Relaxed structures from a DFT study of the coincidence interface of Ir(111) with Ta-terminated WC-type TaN(0001)

They can include metastable forms and reference structures, such as a clean host or a free molecule. Learned potentials proposed many of the starting structures, and made any amorphous part.

A slab (Ir61N39Ta52), relaxed in r2SCAN with the first 26 atoms held:
152
Lattice="10.8748 0 0 -5.4374 9.4178 0 0 0 30.6144" pbc="T T F"
N 0 0 23.171
N 2.928 0.724 23.171
N 5.856 1.449 23.171
N 8.783 2.173 23.171
N 0.837 2.898 23.171
N 3.764 3.622 23.171
N 6.692 4.347 23.171
N -1.255 5.071 23.171
N 1.673 5.796 23.171
N 4.601 6.52 23.171
N -3.346 7.245 23.171
N -0.418 7.969 23.171
N 2.51 8.693 23.171
Ta 4.601 0.241 24.614
Ta 7.529 0.966 24.614
Ta -0.418 1.69 24.614
Ta 2.51 2.415 24.614
Ta 5.437 3.139 24.614
Ta 8.365 3.864 24.614
Ta 0.418 4.588 24.614
Ta 3.346 5.313 24.614
Ta 6.274 6.037 24.614
Ta -1.673 6.762 24.614
Ta 1.255 7.486 24.614
Ta 4.183 8.21 24.614
Ta -3.764 8.935 24.614
Ir 1.906 0.414 7.325
Ir 4.638 0.392 7.347
Ir 7.341 0.383 7.334
Ir 10.055 0.386 7.331
Ir 0.549 2.748 7.34
Ir 3.285 2.74 7.34
Ir 6.006 2.742 7.326
Ir 8.715 2.743 7.334
Ir -0.81 5.111 7.349
Ir 1.913 5.093 7.346
Ir 4.644 5.09 7.326
Ir 7.354 5.105 7.326
Ir 0.549 7.45 7.341
Ir 3.258 7.438 7.33
Ir -2.165 7.473 7.336
Ir 5.992 7.461 7.319
Ir -0.809 1.954 9.5
Ir 1.914 1.975 9.508
Ir 4.647 1.967 9.509
Ir 7.354 1.956 9.508
Ir -2.171 4.308 9.498
Ir 0.543 4.323 9.517
Ir 3.279 4.318 9.498
Ir 5.999 4.314 9.495
Ir -3.522 6.675 9.482
Ir -0.808 6.681 9.519
Ir 1.907 6.655 9.515
Ir 4.638 6.667 9.469
Ir -4.884 9.025 9.484
Ir -2.183 9.039 9.496
Ir 0.558 9.02 9.534
Ir 3.265 9 9.487
Ir 8.662 1.131 11.668
Ir 0.544 1.192 11.668
Ir 3.263 1.211 11.694
Ir 6.015 1.166 11.689
Ir -0.823 3.501 11.712
Ir 1.916 3.514 11.671
Ir 4.664 3.532 11.729
Ir 7.374 3.515 11.703
Ir -2.154 5.897 11.659
Ir 3.314 5.858 11.666
Ir 6.023 5.899 11.672
Ir 1.883 8.197 11.748
Ir 4.616 8.236 11.674
Ir -3.556 8.259 11.717
Ir -0.824 8.293 11.675
Ir 0.525 5.874 11.754
Ir 4.888 1.718 13.941
Ir 2.031 6.302 13.931
Ir -3.342 6.758 13.946
Ir -5.134 9.186 13.95
Ir -2.346 9.275 13.929
Ir 8.903 2.352 13.953
Ir 0.609 2.941 13.954
Ir 3.278 3.872 13.986
Ir 6.146 4.343 13.95
Ir -1.226 4.895 13.991
Ir 4.706 6.631 13.958
Ir -0.303 7.395 14.026
Ir 2.977 9.063 13.98
Ta 0.523 4.673 15.939
Ta 4.641 0.154 16.043
Ta 7.471 1.055 15.978
Ta -0.404 1.608 15.966
Ta 2.453 2.337 15.955
Ta 8.238 3.895 15.971
Ta 5.347 3.156 16.058
Ta 3.383 5.378 16.073
Ta 6.239 6.033 16.102
Ta -1.693 6.702 16.059
Ta 1.349 7.612 16.056
Ta 4.231 8.2 16.078
Ta -3.752 8.859 16.081
N 0.848 2.897 17.427
N 2.944 0.701 17.485
N 5.836 1.456 17.507
N 8.765 2.182 17.451
N 3.736 3.621 17.509
N 6.662 4.347 17.53
N -1.245 5.072 17.47
N 1.695 5.837 17.495
N -3.34 7.223 17.547
N -0.403 7.962 17.526
N 2.53 8.737 17.522
N -5.428 9.407 17.524
N 4.603 6.531 17.565
Ta 4.604 0.239 18.903
Ta 7.526 0.981 18.886
Ta -0.419 1.697 18.871
Ta 2.505 2.41 18.873
Ta 5.426 3.138 18.909
Ta 8.366 3.863 18.878
Ta 0.423 4.591 18.863
Ta 3.341 5.315 18.917
Ta 6.273 6.035 18.933
Ta -1.665 6.757 18.911
Ta 1.262 7.498 18.91
Ta 4.185 8.222 18.924
Ta -3.76 8.933 18.917
N 0.001 0.011 20.341
N 2.929 0.729 20.336
N 5.856 1.45 20.338
N 8.786 2.178 20.323
N 0.835 2.901 20.316
N 3.755 3.618 20.338
N 6.695 4.342 20.344
N -1.249 5.065 20.327
N 1.667 5.795 20.336
N -0.415 7.969 20.343
N 2.51 8.705 20.344
N 4.598 6.522 20.357
N -3.341 7.244 20.353
Ta 4.601 0.243 21.771
Ta 7.529 0.969 21.767
Ta -0.418 1.694 21.761
Ta 2.508 2.415 21.763
Ta 5.437 3.138 21.772
Ta 8.367 3.863 21.763
Ta 0.418 4.587 21.759
Ta 3.343 5.312 21.775
Ta 6.274 6.036 21.78
Ta -1.671 6.76 21.773
Ta 1.255 7.487 21.772
Ta 4.182 8.214 21.777
Ta -3.763 8.938 21.774

A slab (Ir62N39Ta52), relaxed in r2SCAN with the first 26 atoms held:
153
Lattice="10.8748 0 0 -5.4374 9.4178 0 0 0 30.6144" pbc="T T F"
N 2.896 0.699 23.171
N 5.824 1.423 23.171
N 8.752 2.148 23.171
N 0.805 2.872 23.171
N 3.733 3.597 23.171
N 6.661 4.321 23.171
N -1.286 5.046 23.171
N 1.641 5.77 23.171
N 4.569 6.494 23.171
N -3.378 7.219 23.171
N -0.45 7.943 23.171
N 2.478 8.668 23.171
N 5.406 9.392 23.171
Ta 4.569 0.216 24.614
Ta 7.497 0.94 24.614
Ta -0.45 1.665 24.614
Ta 2.478 2.389 24.614
Ta 5.406 3.114 24.614
Ta 8.334 3.838 24.614
Ta 0.387 4.563 24.614
Ta 3.314 5.287 24.614
Ta 6.242 6.011 24.614
Ta -1.705 6.736 24.614
Ta 1.223 7.46 24.614
Ta 4.151 8.185 24.614
Ta -3.796 8.909 24.614
Ir 9.033 1.755 7.248
Ir -0.502 4.108 7.243
Ir 2.23 4.125 7.244
Ir 7.662 4.105 7.24
Ir 4.956 8.832 7.249
Ir 0.886 1.763 7.252
Ir 3.613 1.771 7.267
Ir 6.312 1.757 7.263
Ir 4.954 4.128 7.255
Ir -1.854 6.472 7.269
Ir 0.858 6.465 7.268
Ir 3.591 6.468 7.251
Ir 6.303 6.484 7.252
Ir -3.192 8.834 7.258
Ir -0.483 8.823 7.276
Ir 2.227 8.814 7.267
Ir -0.479 0.992 9.412
Ir 2.263 1 9.418
Ir 7.662 0.959 9.426
Ir -1.859 3.328 9.412
Ir 0.875 3.345 9.406
Ir 6.296 3.327 9.422
Ir 3.578 3.361 9.415
Ir -3.222 5.673 9.409
Ir -0.497 5.677 9.415
Ir 2.226 5.694 9.42
Ir 4.948 5.693 9.446
Ir 3.592 8.044 9.408
Ir -4.552 8.052 9.411
Ir 4.958 0.974 9.452
Ir -1.851 8.045 9.452
Ir 0.864 8.039 9.452
Ir 0.902 0.222 11.548
Ir 9.065 0.218 11.62
Ir 7.682 2.524 11.573
Ir -0.503 2.562 11.584
Ir 2.227 2.591 11.628
Ir 4.927 2.608 11.579
Ir -1.871 4.884 11.584
Ir 0.838 4.904 11.629
Ir 6.28 4.877 11.649
Ir 3.572 4.973 11.649
Ir -3.268 7.241 11.593
Ir -0.527 7.235 11.621
Ir 2.22 7.276 11.598
Ir 4.952 7.312 11.58
Ir 3.612 0.21 11.687
Ir 6.331 0.184 11.702
Ir 2.339 1.128 13.884
Ir 5.201 1.353 13.856
Ir 9.03 1.682 13.861
Ir 0.768 3.301 13.876
Ir 6.915 3.304 13.936
Ir -0.791 5.598 13.889
Ir 7.356 5.756 13.851
Ir 1.886 5.871 13.948
Ir -2.518 8.097 13.891
Ir 2.742 8.557 13.936
Ir 5.436 9.054 13.939
Ir 3.597 3.58 13.957
Ir 4.599 6.422 14.032
Ir 0.094 8.221 13.997
Ta 7.47 0.897 15.904
Ta 8.497 3.83 15.902
Ta 4.482 0.235 16.047
Ta -0.386 1.658 15.977
Ta 5.309 3.078 16.005
Ta -1.644 6.802 16.031
Ta 2.435 2.435 16.089
Ta 0.436 4.606 16.07
Ta 3.333 5.266 16.087
Ta 6.195 5.973 16.055
Ta 1.298 7.434 16.087
Ta 4.173 8.124 16.081
Ta -3.835 8.918 16.051
N 8.758 2.148 17.399
N 2.863 0.706 17.519
N 5.792 1.42 17.452
N 0.801 2.892 17.525
N 3.729 3.601 17.543
N 6.666 4.311 17.466
N -1.283 5.064 17.481
N -3.381 7.213 17.492
N -0.446 7.945 17.514
N 2.473 8.68 17.496
N 5.396 9.39 17.516
N 1.655 5.776 17.556
N 4.559 6.482 17.557
Ta 8.331 3.838 18.849
Ta 4.561 0.217 18.901
Ta 7.491 0.948 18.855
Ta -0.457 1.668 18.881
Ta 2.471 2.392 18.924
Ta 5.41 3.114 18.887
Ta 0.383 4.568 18.915
Ta 3.315 5.289 18.936
Ta 6.246 6.005 18.904
Ta -1.71 6.739 18.898
Ta 1.221 7.468 18.922
Ta 4.146 8.192 18.918
Ta -3.806 8.908 18.908
N 2.894 0.697 20.344
N 5.829 1.424 20.323
N 8.745 2.151 20.31
N 0.796 2.872 20.344
N 3.736 3.594 20.35
N 6.667 4.315 20.324
N -1.296 5.044 20.328
N -3.378 7.217 20.338
N -0.455 7.948 20.341
N 2.474 8.682 20.337
N 5.401 9.399 20.34
N 1.638 5.773 20.356
N 4.573 6.496 20.353
Ta 4.569 0.217 21.77
Ta 7.496 0.944 21.758
Ta -0.454 1.667 21.765
Ta 2.477 2.389 21.777
Ta 5.408 3.112 21.766
Ta 8.332 3.837 21.756
Ta 0.383 4.563 21.774
Ta 3.315 5.287 21.782
Ta 6.243 6.01 21.77
Ta -1.707 6.735 21.769
Ta 1.221 7.463 21.776
Ta 4.15 8.188 21.775
Ta -3.797 8.91 21.772

A slab (Ir64N39Ta52), relaxed in r2SCAN with the first 26 atoms held:
155
Lattice="10.8748 0 0 -5.4374 9.4178 0 0 0 30.6144" pbc="T T F"
N 2.915 0.702 23.171
N 5.842 1.426 23.171
N 8.77 2.151 23.171
N 0.823 2.875 23.171
N 3.751 3.6 23.171
N 6.679 4.324 23.171
N -1.268 5.048 23.171
N 1.66 5.773 23.171
N 4.588 6.497 23.171
N -3.359 7.222 23.171
N -0.432 7.946 23.171
N 2.496 8.671 23.171
N 5.424 9.395 23.171
Ta 4.588 0.219 24.614
Ta 7.515 0.943 24.614
Ta -0.432 1.668 24.614
Ta 2.496 2.392 24.614
Ta 5.424 3.117 24.614
Ta 8.352 3.841 24.614
Ta 0.405 4.565 24.614
Ta 3.333 5.29 24.614
Ta 6.261 6.014 24.614
Ta -1.686 6.739 24.614
Ta 1.241 7.463 24.614
Ta 4.169 8.188 24.614
Ta -3.778 8.912 24.614
Ir 1.344 0.767 7.129
Ir 4.062 0.76 7.106
Ir 6.784 0.753 7.104
Ir 9.499 0.757 7.129
Ir -0.016 3.125 7.123
Ir 2.697 3.121 7.104
Ir 5.424 3.117 7.097
Ir 8.146 3.115 7.106
Ir -1.365 5.473 7.108
Ir 1.341 5.476 7.108
Ir 4.064 5.475 7.106
Ir 6.791 5.476 7.104
Ir -2.723 7.824 7.123
Ir -0.015 7.818 7.108
Ir 2.7 7.819 7.123
Ir 5.43 7.825 7.129
Ir 4.05 2.339 9.248
Ir 6.785 2.315 9.248
Ir 5.438 4.696 9.248
Ir 1.328 2.35 9.285
Ir 9.495 2.33 9.29
Ir -0.02 4.697 9.308
Ir 2.691 4.704 9.271
Ir 8.165 4.69 9.271
Ir -4.067 7.047 9.285
Ir -1.361 7.041 9.308
Ir 1.34 7.03 9.308
Ir 4.07 7.036 9.29
Ir -2.73 9.402 9.29
Ir -0.021 9.374 9.271
Ir 2.699 9.371 9.285
Ir 5.424 9.395 9.294
Ir 5.388 1.535 11.409
Ir 4.072 3.939 11.409
Ir 6.812 3.876 11.409
Ir -0.032 1.536 11.485
Ir 8.125 1.497 11.46
Ir 2.671 1.588 11.46
Ir -1.37 3.867 11.52
Ir 1.344 3.917 11.495
Ir -2.718 6.25 11.495
Ir -0.013 6.256 11.527
Ir 2.734 6.275 11.52
Ir 5.477 6.266 11.46
Ir -4.092 8.632 11.485
Ir -1.404 8.626 11.52
Ir 1.334 8.601 11.495
Ir 4.084 8.6 11.485
Ir 5.424 3.117 13.526
Ir 6.654 0.748 13.695
Ir 3.995 0.838 13.703
Ir 8.112 3.018 13.703
Ir 2.758 3.235 13.695
Ir 6.86 5.366 13.695
Ir 4.165 5.493 13.703
Ir 9.476 0.721 13.789
Ir 1.324 0.805 13.789
Ir 0.022 3.129 13.784
Ir -2.739 7.788 13.784
Ir 5.473 7.823 13.789
Ir 2.677 7.85 13.784
Ir -1.326 5.399 13.877
Ir 1.385 5.547 13.877
Ir -0.099 7.821 13.877
Ta 4.712 0.165 16.031
Ta 7.597 0.964 16.025
Ta -0.426 1.693 16.021
Ta 2.473 2.311 16.025
Ta 5.424 3.117 16.015
Ta 8.336 3.976 16.031
Ta 3.224 5.209 16.031
Ta 6.202 6.075 16.025
Ta 4.145 8.18 16.021
Ta -3.758 8.895 16.021
Ta 0.331 4.567 16.058
Ta -1.648 6.803 16.058
Ta 1.278 7.398 16.058
N 2.939 0.67 17.482
N 5.873 1.424 17.481
N 8.785 2.187 17.482
N 0.822 2.871 17.502
N 3.734 3.575 17.481
N 6.666 4.351 17.481
N -1.269 5.077 17.527
N 1.635 5.758 17.527
N 4.548 6.492 17.482
N -3.362 7.225 17.502
N -0.406 7.933 17.527
N 2.5 8.672 17.502
N 5.424 9.395 17.464
Ta 4.598 0.215 18.901
Ta 7.523 0.953 18.896
Ta -0.429 1.671 18.894
Ta 2.501 2.381 18.896
Ta 5.424 3.117 18.891
Ta 8.35 3.852 18.901
Ta 0.403 4.562 18.916
Ta 3.325 5.283 18.901
Ta 6.249 6.016 18.896
Ta -1.688 6.742 18.916
Ta 1.245 7.463 18.916
Ta 4.165 8.189 18.894
Ta -3.776 8.908 18.894
N 2.917 0.698 20.332
N 5.846 1.43 20.332
N 8.772 2.155 20.332
N 0.826 2.87 20.337
N 3.753 3.594 20.332
N 6.674 4.325 20.332
N -1.271 5.049 20.346
N 1.661 5.77 20.346
N 4.583 6.497 20.332
N -3.365 7.222 20.337
N -0.429 7.949 20.346
N 2.5 8.676 20.337
N 5.424 9.395 20.328
Ta 4.589 0.219 21.771
Ta 7.517 0.945 21.769
Ta -0.431 1.667 21.768
Ta 2.497 2.39 21.769
Ta 5.424 3.117 21.767
Ta 8.351 3.842 21.771
Ta 0.405 4.564 21.775
Ta 3.333 5.288 21.771
Ta 6.258 6.015 21.769
Ta -1.687 6.74 21.775
Ta 1.243 7.464 21.775
Ta 4.169 8.189 21.768
Ta -3.778 8.912 21.768

A slab (Ir64N39Ta52), relaxed in r2SCAN with the first 26 atoms held:
155
Lattice="10.8748 0 0 -5.4374 9.4178 0 0 0 30.6144" pbc="T T F"
N 2.883 0.675 23.171
N 5.81 1.399 23.171
N 8.738 2.124 23.171
N 0.791 2.848 23.171
N 3.719 3.573 23.171
N 6.647 4.297 23.171
N -1.3 5.021 23.171
N 1.628 5.746 23.171
N 4.556 6.47 23.171
N -3.391 7.195 23.171
N -0.463 7.919 23.171
N 2.464 8.644 23.171
N 5.392 9.368 23.171
Ta 4.556 0.192 24.614
Ta 7.483 0.916 24.614
Ta -0.463 1.641 24.614
Ta 2.464 2.365 24.614
Ta 5.392 3.09 24.614
Ta 8.32 3.814 24.614
Ta 0.373 4.539 24.614
Ta 3.301 5.263 24.614
Ta 6.229 5.987 24.614
Ta -1.718 6.712 24.614
Ta 1.21 7.436 24.614
Ta 4.137 8.161 24.614
Ta -3.81 8.885 24.614
Ir 2.248 0.074 7.106
Ir 4.977 0.075 7.106
Ir 7.699 0.075 7.106
Ir 10.411 0.078 7.114
Ir 0.89 2.422 7.114
Ir 3.617 2.422 7.122
Ir 6.343 2.429 7.125
Ir 9.058 2.422 7.114
Ir -0.463 4.772 7.106
Ir 2.254 4.77 7.125
Ir 4.974 4.78 7.136
Ir 7.695 4.784 7.122
Ir -1.828 7.135 7.106
Ir 0.898 7.13 7.106
Ir 3.61 7.134 7.122
Ir 6.325 7.141 7.125
Ir -0.463 1.641 9.316
Ir 2.254 1.638 9.293
Ir 4.995 1.645 9.278
Ir 7.722 1.649 9.29
Ir -1.82 3.995 9.293
Ir 0.888 3.966 9.29
Ir 3.617 3.981 9.296
Ir 6.345 4.004 9.296
Ir -0.473 6.337 9.254
Ir 2.249 6.329 9.278
Ir -3.197 6.365 9.278
Ir 4.961 6.355 9.296
Ir -4.563 8.726 9.29
Ir -1.83 8.719 9.254
Ir 0.912 8.703 9.254
Ir 3.613 8.706 9.293
Ir 6.382 0.856 11.447
Ir 0.872 5.522 11.447
Ir -0.463 7.919 11.403
Ir -3.207 7.961 11.447
Ir 9.063 0.837 11.519
Ir 0.906 0.875 11.519
Ir 3.667 0.872 11.469
Ir -0.485 3.21 11.519
Ir 2.277 3.204 11.509
Ir 5.003 3.218 11.479
Ir 7.687 3.232 11.509
Ir 3.607 5.536 11.479
Ir -1.863 5.602 11.469
Ir 6.312 5.586 11.479
Ir 2.243 7.866 11.469
Ir 4.958 7.903 11.509
Ir 5.068 0.04 13.617
Ir 0.822 7.068 13.617
Ir -1.843 7.231 13.617
Ir 2.322 0.184 13.755
Ir 3.704 2.419 13.761
Ir 6.396 2.393 13.764
Ir 2.196 4.742 13.764
Ir -0.595 4.782 13.755
Ir 4.974 4.78 13.821
Ir 7.654 4.861 13.761
Ir 3.564 7.06 13.761
Ir 6.33 7.205 13.764
Ir 2.319 9.374 13.755
Ir 10.491 0.094 13.872
Ir 9.032 2.345 13.872
Ir 0.837 2.483 13.872
Ta 4.434 0.175 16.016
Ta 7.474 1.036 16.038
Ta 2.425 2.295 16.032
Ta 5.347 3.095 16.021
Ta 8.4 3.815 16.032
Ta 0.482 4.487 16.038
Ta 3.329 5.299 16.021
Ta 6.246 5.945 16.021
Ta -1.643 6.615 16.016
Ta 1.255 7.55 16.016
Ta 4.096 8.229 16.032
Ta -3.909 8.817 16.038
Ta -0.463 1.641 16.071
N 2.834 0.66 17.509
N 5.781 1.41 17.48
N 8.744 2.13 17.524
N 0.794 2.84 17.524
N 3.701 3.573 17.478
N 6.656 4.281 17.478
N -1.263 4.987 17.509
N 1.651 5.766 17.48
N 4.565 6.486 17.478
N -3.386 7.164 17.48
N -0.463 7.919 17.458
N 2.476 8.693 17.509
N 5.383 9.37 17.524
Ta 4.545 0.189 18.891
Ta 7.476 0.924 18.906
Ta -0.463 1.641 18.922
Ta 2.458 2.363 18.904
Ta 5.384 3.088 18.891
Ta 8.325 3.81 18.904
Ta 0.384 4.542 18.906
Ta 3.304 5.271 18.891
Ta 6.234 5.981 18.891
Ta -1.711 6.704 18.891
Ta 1.213 7.447 18.891
Ta 4.139 8.167 18.904
Ta -3.812 8.875 18.906
N 2.881 0.671 20.337
N 5.802 1.399 20.332
N 8.735 2.125 20.345
N 0.794 2.85 20.345
N 3.718 3.575 20.331
N 6.645 4.295 20.331
N -1.296 5.022 20.337
N 1.632 5.753 20.332
N 4.558 6.47 20.331
N -3.387 7.188 20.332
N -0.463 7.919 20.328
N 2.462 8.646 20.337
N 5.393 9.364 20.345
Ta 4.554 0.191 21.767
Ta 7.481 0.917 21.772
Ta -0.463 1.641 21.777
Ta 2.465 2.365 21.772
Ta 5.39 3.09 21.767
Ta 8.32 3.814 21.772
Ta 0.375 4.54 21.772
Ta 3.302 5.264 21.767
Ta 6.229 5.986 21.767
Ta -1.717 6.711 21.767
Ta 1.21 7.438 21.767
Ta 4.137 8.16 21.772
Ta -3.809 8.883 21.772

A slab (Ir64N39Ta52), relaxed in r2SCAN with the first 26 atoms held:
155
Lattice="10.8748 0 0 -5.4374 9.4178 0 0 0 30.6144" pbc="T T F"
N 0 0 23.171
N 2.928 0.724 23.171
N 5.856 1.449 23.171
N 8.783 2.173 23.171
N 0.837 2.898 23.171
N 3.764 3.622 23.171
N 6.692 4.347 23.171
N -1.255 5.071 23.171
N 1.673 5.796 23.171
N 4.601 6.52 23.171
N -3.346 7.245 23.171
N -0.418 7.969 23.171
N 2.51 8.693 23.171
Ta 4.601 0.241 24.614
Ta 7.529 0.966 24.614
Ta -0.418 1.69 24.614
Ta 2.51 2.415 24.614
Ta 5.437 3.139 24.614
Ta 8.365 3.864 24.614
Ta 0.418 4.588 24.614
Ta 3.346 5.313 24.614
Ta 6.274 6.037 24.614
Ta -1.673 6.762 24.614
Ta 1.255 7.486 24.614
Ta 4.183 8.21 24.614
Ta -3.764 8.935 24.614
Ir 9.755 1.047 7.12
Ir 1.596 1.058 7.136
Ir 4.315 1.059 7.117
Ir 7.039 1.05 7.107
Ir 0.246 3.412 7.118
Ir 2.952 3.418 7.117
Ir 5.677 3.412 7.106
Ir 8.402 3.41 7.107
Ir -1.105 5.767 7.116
Ir 1.601 5.765 7.111
Ir 4.317 5.767 7.115
Ir 7.047 5.767 7.115
Ir -2.469 8.122 7.134
Ir 0.242 8.113 7.115
Ir 2.957 8.107 7.12
Ir 5.681 8.112 7.135
Ir 8.388 0.241 9.274
Ir 0.237 0.26 9.297
Ir 2.957 0.282 9.297
Ir 5.67 0.27 9.273
Ir -1.115 2.613 9.275
Ir 1.587 2.637 9.299
Ir 4.302 2.647 9.267
Ir 7.04 2.622 9.252
Ir -2.446 4.984 9.269
Ir 0.253 4.981 9.307
Ir 2.951 4.992 9.301
Ir 5.689 4.99 9.268
Ir -3.82 7.335 9.295
Ir -1.099 7.34 9.3
Ir 1.596 7.321 9.308
Ir 4.319 7.318 9.3
Ir 8.381 1.788 11.433
Ir 5.645 1.875 11.427
Ir 7.088 4.203 11.421
Ir 0.223 1.802 11.497
Ir 2.933 1.858 11.473
Ir -1.094 4.157 11.485
Ir 1.614 4.191 11.525
Ir 4.337 4.237 11.466
Ir 0.236 6.54 11.526
Ir -2.448 6.565 11.478
Ir 2.965 6.564 11.527
Ir 5.73 6.553 11.494
Ir -3.832 8.907 11.484
Ir -1.139 8.94 11.503
Ir 1.563 8.898 11.485
Ir 4.328 8.875 11.481
Ir 6.933 1.072 13.628
Ir 8.419 3.314 13.619
Ir 5.741 3.48 13.592
Ir 9.688 0.978 13.747
Ir 4.286 1.171 13.734
Ir 7.156 5.727 13.729
Ir 1.571 1.043 13.799
Ir 0.305 3.356 13.792
Ir 3.051 3.522 13.793
Ir -1.065 5.63 13.823
Ir 4.358 5.849 13.783
Ir 0.16 8.081 13.813
Ir 5.728 8.099 13.795
Ir -2.466 8.159 13.789
Ir 2.837 8.15 13.817
Ir 1.615 5.775 13.912
Ta 4.687 0.178 16.02
Ta 7.651 0.927 16.023
Ta -0.409 1.779 16.02
Ta 2.448 2.389 16.026
Ta 5.341 3.046 16.018
Ta 8.34 4.002 16.021
Ta 6.165 6.001 16.021
Ta -1.656 6.829 16.03
Ta 4.205 8.162 16.027
Ta -3.775 8.927 16.017
Ta 0.381 4.66 16.062
Ta 3.269 5.244 16.059
Ta 1.325 7.458 16.064
N 0 0.008 17.468
N 2.932 0.706 17.468
N 5.878 1.418 17.474
N 8.794 2.207 17.472
N 0.835 2.92 17.512
N 3.734 3.6 17.508
N 6.653 4.342 17.468
N -1.261 5.103 17.515
N 1.665 5.792 17.537
N 4.564 6.506 17.512
N -3.366 7.243 17.472
N -0.4 7.951 17.517
N 2.53 8.681 17.513
Ta 4.606 0.232 18.896
Ta 7.534 0.969 18.893
Ta -0.419 1.699 18.895
Ta 2.508 2.406 18.9
Ta 5.433 3.129 18.891
Ta 8.355 3.869 18.893
Ta 0.412 4.59 18.919
Ta 3.338 5.306 18.917
Ta 6.259 6.032 18.895
Ta -1.683 6.762 18.903
Ta 1.256 7.484 18.92
Ta 4.181 8.213 18.901
Ta -3.769 8.932 18.887
N -0.001 0.002 20.329
N 2.927 0.719 20.329
N 5.857 1.446 20.33
N 8.782 2.177 20.33
N 0.835 2.895 20.339
N 3.764 3.613 20.339
N 6.685 4.344 20.329
N -1.265 5.072 20.341
N 4.598 6.52 20.339
N -3.354 7.243 20.329
N -0.422 7.969 20.341
N 2.512 8.698 20.34
N 1.67 5.794 20.351
Ta 4.6 0.24 21.768
Ta 7.529 0.967 21.768
Ta -0.419 1.691 21.768
Ta 2.509 2.412 21.77
Ta 5.436 3.137 21.767
Ta 8.362 3.864 21.768
Ta 0.416 4.588 21.776
Ta 3.345 5.311 21.775
Ta 6.271 6.036 21.768
Ta -1.677 6.762 21.771
Ta 1.254 7.486 21.776
Ta 4.183 8.211 21.77
Ta -3.766 8.934 21.766
